Relaxed structures from a DFT study of F on O's site in amorphous In-Ga-Zn oxide (In:Ga:Zn = 5:1:3)

They can include metastable forms and reference structures, such as a clean host or a free molecule. Learned potentials proposed many of the starting structures, and made any amorphous part.

A periodic cell (FGa8In40O95Zn24, charge +1), relaxed in r2SCAN:
168
Lattice="12.9704 0 0 0 12.9704 0 0 0 12.9704" pbc="T T T"
O 5.775 4.254 0.054
O 10.78 7.053 0.05
O 10.389 2.789 0.226
O 0.284 4.533 0.242
Zn 12.186 11.213 0.441
O 10.543 10.073 0.51
In 11.101 4.955 0.562
Zn 4.081 4.395 0.886
O 2.955 6.041 0.975
O 11.019 12.811 0.959
O 2.297 0.689 1.121
O 7.564 1.592 1.057
In 1.162 2.713 1.103
In 7.476 4.355 1.15
In 4.106 7.811 1.132
Zn 4.346 0.73 1.153
O 5.901 8.95 1.252
In 2.836 11.144 1.276
O 2.604 9.129 1.527
O 4.786 11.813 1.515
Zn 7.531 7.866 1.636
Zn 9.358 2.144 1.714
O 0.694 11.249 1.759
In 6.586 10.76 1.999
In 0.576 9.007 2.113
Ga 10.192 9.782 2.225
O 7.363 6.125 2.31
O 10.498 5.343 2.535
O 12.905 1.779 2.633
O 8.434 9.324 2.65
O 8.116 3.419 2.842
O 4.445 4.43 2.794
O 0.668 7.02 2.828
In 11.426 0.221 2.877
O 4.928 1.386 2.923
O 1.822 3.797 2.88
In 1.408 0.158 3.039
Zn 6.971 1.626 2.982
O 7.034 12.5 3.05
In 2.408 5.847 3.08
O 11.531 8.812 3.065
O 4.298 7.154 3.175
O 9.758 1.283 3.428
Zn 5.719 5.763 3.374
O 10.38 11.262 3.369
O 2.953 11.803 3.47
In 3.607 2.791 3.761
In 11.769 6.534 3.752
In 4.922 12.409 3.884
In 8.848 5.093 4.02
O 5.596 10.367 4.034
In 8.701 12.381 4.195
O 0.869 9.695 4.313
O 12.786 12.439 4.28
O 2.078 1.538 4.488
In 0.428 2.969 4.451
O 12.282 4.681 4.74
In 4.825 8.508 4.656
In 8.669 8.822 4.724
In 11.914 10.428 4.738
O 6.784 5.164 4.849
O 9.729 6.9 4.863
O 7.424 1.433 5.043
O 6.843 8 5.015
Zn 2.261 10.952 5.028
O 2.211 6.23 5.182
In 1.41 8.113 5.535
O 8.09 10.768 5.472
In 9.826 1.921 5.556
O 4.506 3.089 5.628
O 3.287 9.438 5.716
O 10.093 12.807 5.679
O 8.924 3.766 5.801
O 12.491 7.195 5.75
In 6.623 3.304 5.859
O 10.348 9.464 5.896
O 11.987 2.023 5.977
Zn 6.234 10.716 5.993
O 5.2 12.487 6.007
In 12.954 0.205 6.293
O 1.492 3.61 6.272
In 6.691 6.565 6.505
O 4.68 7.267 6.496
Zn 10.747 7.61 6.526
O 1.914 12.21 6.5
In 0.17 5.249 6.572
Zn 6.836 0.464 6.705
O 12.325 11.196 6.722
Ga 3.125 3.056 6.838
Zn 3.259 6.036 6.789
In 9.682 11.228 6.955
Zn 3.735 12.661 7.388
O 1.55 8.847 7.529
O 6.765 4.756 7.561
O 5.79 9.968 7.729
O 9.679 1.821 7.792
O 6.794 2.131 7.753
In 3.781 9.152 7.844
O 3.048 1.581 7.904
Zn 8.453 3.413 7.887
In 1.04 10.85 7.945
O 7.926 12.229 7.853
O 3.59 4.51 7.983
O 1.396 6.231 8.047
O 7.835 7.425 8.083
O 12.022 4.473 8.225
In 11.583 2.466 8.31
O 10.942 7.608 8.392
O 0.141 0.977 8.452
O 3.011 11.032 8.695
O 10.537 11.893 8.675
Zn 5.285 4.586 8.817
Zn 6.481 8.481 8.936
O 4.97 12.819 9.01
Ga 1.73 1.512 9.133
O 4.676 7.79 9.2
In 0.608 7.926 9.182
O 9.254 4.418 9.308
Zn 2.207 5.053 9.305
Zn 7.89 5.864 9.329
In 6.592 11.357 9.266
In 9.211 0.385 9.395
Zn 5.963 1.478 9.379
Zn 9.421 8.473 9.419
In 11.02 5.815 9.564
O 0.241 10.094 9.73
F 1.271 3.271 9.857
O 7.793 9.635 10.111
O 7.305 0.185 10.335
O 10.654 1.831 10.334
O 4.896 2.923 10.322
O 6.276 5.365 10.268
In 11.531 11.171 10.281
O 9.255 6.819 10.459
O 2.234 8.454 10.467
In 3.742 11.912 10.509
O 2.549 0.903 10.687
O 12.486 7.047 10.683
Ga 3.7 7.393 10.711
O 5.298 10.605 10.783
O 2.869 5.719 10.932
O 10.589 9.352 10.913
In 9.473 3.456 11.229
O 7.576 2.647 11.337
Ga 6.23 3.884 11.306
O 11.288 4.568 11.285
O 9.849 12.277 11.286
Zn 12.798 3.484 11.5
Zn 1.403 9.83 11.51
Ga 3.75 2.128 11.56
O 12.643 12.189 11.725
Ga 11.754 8.216 11.958
In 9.07 10.441 12.049
O 4.767 7.814 12.123
In 6.243 9.326 12.061
O 2.464 11.379 12.107
Zn 1.345 0.138 12.239
In 11.226 0.882 12.195
O 4.905 0.86 12.284
O 0.226 1.831 12.334
Ga 9.092 6.878 12.252
In 7.063 0.538 12.361
Zn 1.815 5.459 12.492
O 8.842 5.089 12.726
O 8.076 8.329 12.728
O 2.913 3.214 12.793
O 0.093 9.174 12.845
O 7.322 11.234 12.939

A periodic cell (FGa8In40O95Zn24, charge +1), relaxed in HSE06:
168
Lattice="12.9704 0 0 0 12.9704 0 0 0 12.9704" pbc="T T T"
O 10.793 7.045 0.035
O 5.796 4.26 0.064
O 10.401 2.797 0.213
O 0.283 4.528 0.239
Zn 12.187 11.22 0.447
O 10.532 10.103 0.528
In 11.097 4.953 0.558
Zn 4.096 4.394 0.895
O 2.977 6.051 0.988
O 11.067 12.84 0.964
O 2.285 0.695 1.134
O 7.594 1.482 1.081
In 1.165 2.715 1.103
In 7.485 4.436 1.149
In 4.11 7.829 1.139
Zn 4.333 0.717 1.168
O 5.902 8.964 1.245
In 2.819 11.137 1.284
O 2.596 9.126 1.518
O 4.76 11.8 1.526
Zn 7.54 7.901 1.638
Zn 9.345 2.143 1.692
O 0.702 11.23 1.763
In 6.559 10.77 1.992
In 0.574 9.002 2.115
Ga 10.203 9.792 2.239
O 7.357 6.161 2.314
O 10.519 5.341 2.534
O 12.922 1.792 2.641
O 8.453 9.335 2.668
O 8.125 3.439 2.79
O 4.452 4.429 2.805
O 0.664 7.017 2.82
In 11.435 0.248 2.88
O 4.917 1.371 2.939
O 1.837 3.805 2.872
In 1.418 0.174 3.046
Zn 6.968 1.607 2.975
In 2.41 5.856 3.077
O 11.547 8.828 3.063
O 7.019 12.464 3.083
O 4.308 7.167 3.172
O 9.759 1.278 3.426
Zn 5.723 5.767 3.383
O 10.399 11.279 3.369
O 2.945 11.815 3.48
In 3.618 2.795 3.763
In 11.781 6.523 3.754
In 4.915 12.398 3.894
In 8.865 5.079 4.017
O 5.569 10.354 4.04
In 8.712 12.363 4.172
O 0.857 9.683 4.339
O 12.792 12.453 4.268
In 0.443 2.984 4.445
O 2.08 1.559 4.484
O 12.302 4.682 4.744
In 4.828 8.494 4.67
In 8.67 8.816 4.724
In 11.919 10.448 4.738
O 6.813 5.159 4.842
O 9.733 6.899 4.838
O 7.396 1.462 5.025
O 6.849 8.01 5.041
Zn 2.264 10.932 5.025
O 2.229 6.261 5.162
In 9.841 1.912 5.548
O 8.095 10.763 5.465
O 4.503 3.103 5.626
In 1.398 8.107 5.551
O 3.286 9.417 5.726
O 10.049 12.812 5.677
In 6.623 3.305 5.849
O 8.948 3.747 5.78
O 12.494 7.175 5.755
O 10.351 9.481 5.881
O 11.999 2.005 5.958
Zn 6.237 10.716 5.987
O 5.202 12.486 6.002
In 0.023 0.216 6.281
O 1.502 3.634 6.261
In 6.693 6.552 6.498
O 4.696 7.248 6.489
Zn 10.75 7.621 6.509
O 1.916 12.197 6.504
In 0.158 5.239 6.586
Zn 6.843 0.472 6.689
O 12.332 11.23 6.712
Ga 3.123 3.06 6.832
Zn 3.265 6.028 6.772
In 9.659 11.235 6.941
Zn 3.739 12.666 7.386
O 6.768 4.738 7.531
O 1.543 8.848 7.535
O 6.793 2.131 7.748
O 5.775 9.984 7.732
O 9.694 1.805 7.792
In 3.776 9.175 7.836
O 3.035 1.586 7.894
Zn 8.463 3.401 7.873
In 1.025 10.842 7.936
O 7.91 12.223 7.856
O 3.597 4.506 7.98
O 1.387 6.229 8.046
O 7.784 7.401 8.092
O 12.002 4.459 8.215
In 11.582 2.457 8.307
O 0.15 1.001 8.442
O 10.857 7.577 8.373
O 2.988 11.025 8.698
O 10.492 11.831 8.687
Zn 5.308 4.536 8.8
Zn 6.454 8.488 8.923
O 4.957 12.806 9.023
Ga 1.736 1.52 9.138
O 4.634 7.823 9.198
In 0.656 7.924 9.202
O 9.247 4.402 9.31
Zn 2.229 5.057 9.3
Zn 7.885 5.851 9.332
In 6.586 11.36 9.272
In 9.219 0.364 9.393
Zn 5.963 1.46 9.369
Zn 9.392 8.462 9.432
In 11.002 5.814 9.547
O 0.226 10.096 9.715
F 1.279 3.275 9.856
O 7.763 9.63 10.119
O 7.319 0.189 10.336
O 10.649 1.817 10.335
O 4.911 2.902 10.337
O 6.275 5.329 10.259
In 11.518 11.152 10.284
O 9.245 6.804 10.463
O 2.223 8.471 10.504
In 3.728 11.886 10.499
O 12.463 7.066 10.64
O 2.558 0.905 10.686
Ga 3.694 7.416 10.724
O 5.303 10.626 10.797
O 2.846 5.753 10.932
O 10.572 9.353 10.93
In 9.484 3.452 11.227
Ga 6.238 3.87 11.318
O 11.284 4.572 11.27
O 9.857 12.268 11.289
O 7.595 2.653 11.385
Zn 12.786 3.483 11.513
Zn 1.376 9.852 11.523
Ga 3.759 2.117 11.572
O 12.637 12.179 11.712
Ga 11.755 8.21 11.942
O 4.765 7.841 12.129
In 6.253 9.337 12.057
In 9.075 10.449 12.069
O 2.466 11.389 12.111
Zn 1.341 0.14 12.234
In 11.232 0.874 12.187
Ga 9.104 6.885 12.249
O 4.922 0.881 12.315
O 0.223 1.829 12.341
In 7.062 0.547 12.352
Zn 1.829 5.467 12.517
O 8.861 5.102 12.732
O 8.079 8.326 12.726
O 2.926 3.209 12.803
O 0.077 9.164 12.846
O 7.321 11.214 12.94

A periodic cell (FGa8In40O95Zn24, charge -1), relaxed in r2SCAN:
168
Lattice="12.9704 0 0 0 12.9704 0 0 0 12.9704" pbc="T T T"
O 10.778 7.056 0.04
O 10.355 2.822 0.288
O 0.325 4.549 0.253
O 10.548 10.108 0.54
Zn 12.188 11.236 0.467
In 11.126 4.962 0.561
Zn 4.115 4.304 0.953
O 3.014 5.982 1.001
O 11.022 12.828 1.028
O 2.271 0.711 1.105
Zn 4.297 0.687 1.086
O 7.535 1.613 1.052
In 1.177 2.721 1.106
In 4.148 7.768 1.11
In 7.399 4.375 1.164
In 2.847 11.073 1.247
O 5.907 8.944 1.258
O 4.79 11.775 1.412
O 2.616 9.053 1.544
Zn 7.542 7.871 1.618
O 0.721 11.215 1.742
Zn 9.333 2.191 1.782
In 6.582 10.756 2.004
In 0.548 8.995 2.075
O 7.391 6.149 2.334
Ga 10.158 9.876 2.252
O 10.49 5.33 2.529
O 8.413 9.348 2.64
O 12.954 1.806 2.655
O 4.864 4.156 2.707
O 0.516 6.972 2.663
O 8.092 3.429 2.832
In 11.435 0.265 2.939
O 4.874 1.303 2.871
Zn 6.873 1.65 2.946
O 1.976 3.839 2.865
In 1.448 0.152 3.035
In 2.278 5.938 3.027
O 7.024 12.489 3.036
O 11.491 8.865 3.071
O 4.304 7.064 3.157
Zn 5.743 5.731 3.391
O 10.33 11.327 3.42
O 2.973 11.755 3.404
O 9.803 1.371 3.509
In 3.71 2.803 3.789
In 11.723 6.529 3.763
In 4.917 12.398 3.895
In 8.851 5.07 4.009
O 5.555 10.334 4.028
O 12.821 12.393 4.242
O 0.882 9.615 4.26
In 8.657 12.536 4.254
In 0.534 2.979 4.446
O 2.168 1.543 4.451
O 12.295 4.657 4.715
In 4.798 8.443 4.653
In 8.633 8.841 4.703
In 11.914 10.379 4.698
O 6.823 5.137 4.863
O 9.711 6.878 4.856
O 7.257 1.405 4.975
O 6.828 7.999 5.018
Zn 2.282 10.871 4.953
O 2.184 6.335 5.093
O 8.072 10.818 5.442
In 1.372 8.15 5.642
In 10.111 1.988 5.671
O 4.522 3.036 5.712
O 12.455 7.195 5.747
O 3.299 9.386 5.736
O 10.084 12.869 5.735
O 8.965 3.702 5.805
O 12.221 1.948 5.905
In 6.668 3.277 5.886
O 10.289 9.426 5.859
Zn 6.215 10.71 5.966
O 5.158 12.472 6.011
O 1.608 3.779 6.155
In 0.013 0.072 6.305
O 4.676 7.146 6.434
O 1.954 12.098 6.388
In 6.692 6.54 6.498
Zn 10.703 7.607 6.541
In 0.108 5.242 6.582
Zn 6.785 0.457 6.694
Zn 3.213 5.948 6.684
O 12.277 11.07 6.653
Ga 3.085 3.004 6.89
In 9.688 11.205 6.909
Zn 3.648 12.696 7.385
O 6.788 4.732 7.559
O 1.538 8.921 7.578
O 5.792 9.991 7.713
O 6.944 2.109 7.769
O 7.917 12.265 7.829
O 2.732 1.526 7.878
O 9.948 1.876 7.868
Zn 8.591 3.384 7.896
In 3.758 9.222 7.875
O 3.572 4.497 7.974
O 1.393 6.259 8.005
O 7.832 7.426 8.048
In 1.02 10.944 8.042
O 11.879 4.575 8.163
O 10.905 7.657 8.402
O 0.303 12.893 8.557
In 11.824 2.504 8.658
O 3.042 11.07 8.715
O 10.38 11.708 8.731
Zn 5.271 4.627 8.77
Zn 6.508 8.514 8.901
O 4.968 12.918 8.967
Ga 1.319 1.397 9.097
O 4.697 7.843 9.161
In 0.612 7.936 9.196
In 6.573 11.409 9.237
Zn 2.233 5.123 9.305
Zn 7.878 5.885 9.31
In 9.24 0.385 9.371
Zn 6.026 1.535 9.388
O 9.209 4.433 9.366
Zn 9.44 8.542 9.452
In 10.981 5.848 9.585
O 0.227 10.028 9.797
O 7.766 9.655 10.108
O 6.237 5.43 10.221
O 7.328 0.206 10.335
O 4.872 2.962 10.277
F 1.441 3.599 10.262
In 11.591 11.229 10.268
O 10.531 1.823 10.458
O 9.227 6.861 10.461
O 2.262 8.468 10.452
In 3.735 12.029 10.504
O 2.443 0.941 10.642
O 12.473 7.043 10.678
Ga 3.749 7.44 10.688
O 5.297 10.709 10.783
O 2.981 5.773 10.925
O 10.605 9.386 10.938
O 7.49 2.69 11.346
In 9.414 3.478 11.293
Ga 6.169 3.958 11.273
O 11.265 4.558 11.305
O 9.882 12.291 11.303
Ga 3.651 2.169 11.446
Zn 12.84 3.522 11.489
Zn 1.413 9.842 11.497
O 12.634 12.209 11.775
Ga 11.758 8.224 11.95
In 6.26 9.408 12.045
O 4.795 7.896 12.102
In 9.102 10.478 12.053
O 2.466 11.391 12.098
Zn 1.333 0.169 12.23
O 4.833 0.889 12.203
In 7.01 0.584 12.342
In 11.195 0.905 12.267
Ga 9.081 6.89 12.259
O 0.176 1.849 12.386
Zn 1.941 5.345 12.457
O 8.801 5.112 12.745
O 8.084 8.359 12.726
O 2.922 3.24 12.78
O 0.104 9.16 12.843
O 7.335 11.243 12.936
O 5.755 4.44 12.963

A periodic cell (FGa8In40O95Zn24, charge -1), relaxed in HSE06:
168
Lattice="12.9704 0 0 0 12.9704 0 0 0 12.9704" pbc="T T T"
O 5.773 4.431 0.004
O 10.797 7.046 0.029
O 10.366 2.83 0.278
O 0.324 4.543 0.258
Zn 12.194 11.249 0.474
In 11.129 4.955 0.558
O 10.544 10.138 0.562
Zn 4.126 4.314 0.959
O 3.027 5.996 1.012
O 11.067 12.858 1.034
O 2.262 0.722 1.119
Zn 4.286 0.67 1.102
O 7.577 1.48 1.08
In 1.178 2.723 1.106
In 4.151 7.784 1.114
In 7.42 4.455 1.157
O 5.906 8.95 1.25
In 2.831 11.066 1.255
O 4.764 11.757 1.413
O 2.607 9.05 1.528
Zn 7.551 7.906 1.623
O 0.729 11.191 1.743
Zn 9.324 2.176 1.758
In 6.552 10.76 1.995
In 0.548 8.989 2.078
O 7.383 6.181 2.335
Ga 10.168 9.894 2.272
O 10.512 5.323 2.529
O 0.003 1.818 2.659
O 4.849 4.158 2.723
O 0.516 6.975 2.671
O 8.431 9.359 2.659
O 8.097 3.445 2.775
In 11.448 0.295 2.943
O 4.864 1.287 2.889
Zn 6.867 1.628 2.934
O 1.983 3.849 2.863
In 1.464 0.17 3.045
In 2.28 5.945 3.026
O 11.512 8.895 3.071
O 7.001 12.446 3.074
O 4.315 7.077 3.153
Zn 5.746 5.725 3.397
O 10.345 11.35 3.425
O 2.971 11.764 3.414
O 9.803 1.363 3.504
In 3.715 2.801 3.79
In 11.736 6.511 3.772
In 4.914 12.385 3.912
In 8.875 5.048 4.002
O 5.525 10.313 4.039
O 12.834 12.401 4.219
In 8.663 12.524 4.234
O 0.885 9.597 4.284
In 0.545 2.996 4.439
O 2.169 1.563 4.453
O 12.312 4.661 4.726
In 4.812 8.414 4.676
In 8.644 8.845 4.707
In 11.93 10.396 4.688
O 6.862 5.122 4.848
O 9.722 6.874 4.829
O 7.234 1.42 4.956
Zn 2.304 10.836 4.951
O 2.191 6.354 5.077
O 6.85 8.019 5.057
O 8.082 10.82 5.449
In 10.131 1.98 5.673
O 4.518 3.054 5.706
In 1.363 8.138 5.662
O 10.027 12.886 5.741
O 12.23 1.923 5.844
O 8.987 3.679 5.782
O 12.459 7.177 5.756
O 3.309 9.344 5.764
O 10.299 9.443 5.847
In 6.669 3.268 5.872
Zn 6.22 10.698 5.961
O 5.165 12.47 6.011
O 1.606 3.792 6.16
In 0.066 0.086 6.279
O 4.715 7.062 6.378
O 1.966 12.075 6.378
In 6.719 6.511 6.481
Zn 10.709 7.62 6.527
In 0.101 5.234 6.6
O 12.271 11.112 6.626
Zn 6.807 0.449 6.679
Zn 3.222 5.926 6.656
Ga 3.083 3.012 6.884
In 9.696 11.219 6.901
Zn 3.645 12.701 7.381
O 6.801 4.704 7.533
O 1.512 8.944 7.58
O 5.762 10.011 7.719
O 6.942 2.099 7.755
O 7.914 12.252 7.848
O 2.736 1.537 7.87
O 9.967 1.872 7.875
Zn 8.598 3.374 7.884
In 3.727 9.278 7.893
O 3.576 4.492 7.977
O 1.386 6.273 8.002
In 0.982 10.959 8.037
O 7.779 7.396 8.062
O 11.87 4.571 8.166
O 10.818 7.633 8.39
O 0.326 12.918 8.506
In 11.817 2.507 8.69
Zn 5.292 4.597 8.749
O 2.998 11.087 8.731
O 10.381 11.698 8.73
Zn 6.464 8.513 8.872
O 4.956 12.899 8.979
Ga 1.325 1.405 9.09
O 4.638 7.867 9.138
In 0.65 7.947 9.21
In 6.566 11.408 9.247
Zn 2.245 5.133 9.297
Zn 7.876 5.869 9.319
In 9.244 0.369 9.369
Zn 6.013 1.515 9.363
O 9.206 4.415 9.371
Zn 9.394 8.524 9.467
In 10.97 5.852 9.572
O 0.197 10.037 9.785
O 7.719 9.637 10.107
O 6.234 5.396 10.214
O 7.333 0.22 10.334
O 4.891 2.941 10.291
F 1.433 3.623 10.259
In 11.551 11.199 10.288
O 10.515 1.807 10.47
O 9.222 6.84 10.47
O 2.254 8.509 10.467
In 3.721 12.016 10.503
O 2.454 0.946 10.642
O 12.457 7.066 10.636
Ga 3.734 7.472 10.691
O 5.291 10.724 10.79
O 2.946 5.82 10.922
O 10.573 9.376 10.962
In 9.43 3.481 11.296
Ga 6.176 3.944 11.284
O 11.269 4.562 11.293
O 9.875 12.271 11.307
O 7.513 2.704 11.413
Ga 3.661 2.161 11.46
Zn 12.846 3.523 11.497
Zn 1.38 9.874 11.504
O 12.623 12.202 11.759
Ga 11.76 8.217 11.937
In 6.266 9.413 12.034
O 4.788 7.92 12.101
In 9.1 10.479 12.093
O 2.462 11.407 12.105
Zn 1.325 0.175 12.222
O 4.851 0.914 12.235
In 7.011 0.619 12.324
In 11.202 0.901 12.261
Ga 9.099 6.899 12.261
O 0.174 1.847 12.394
Zn 1.953 5.351 12.475
O 8.824 5.126 12.748
O 8.09 8.353 12.727
O 2.929 3.243 12.784
O 0.09 9.152 12.841
O 7.324 11.206 12.937
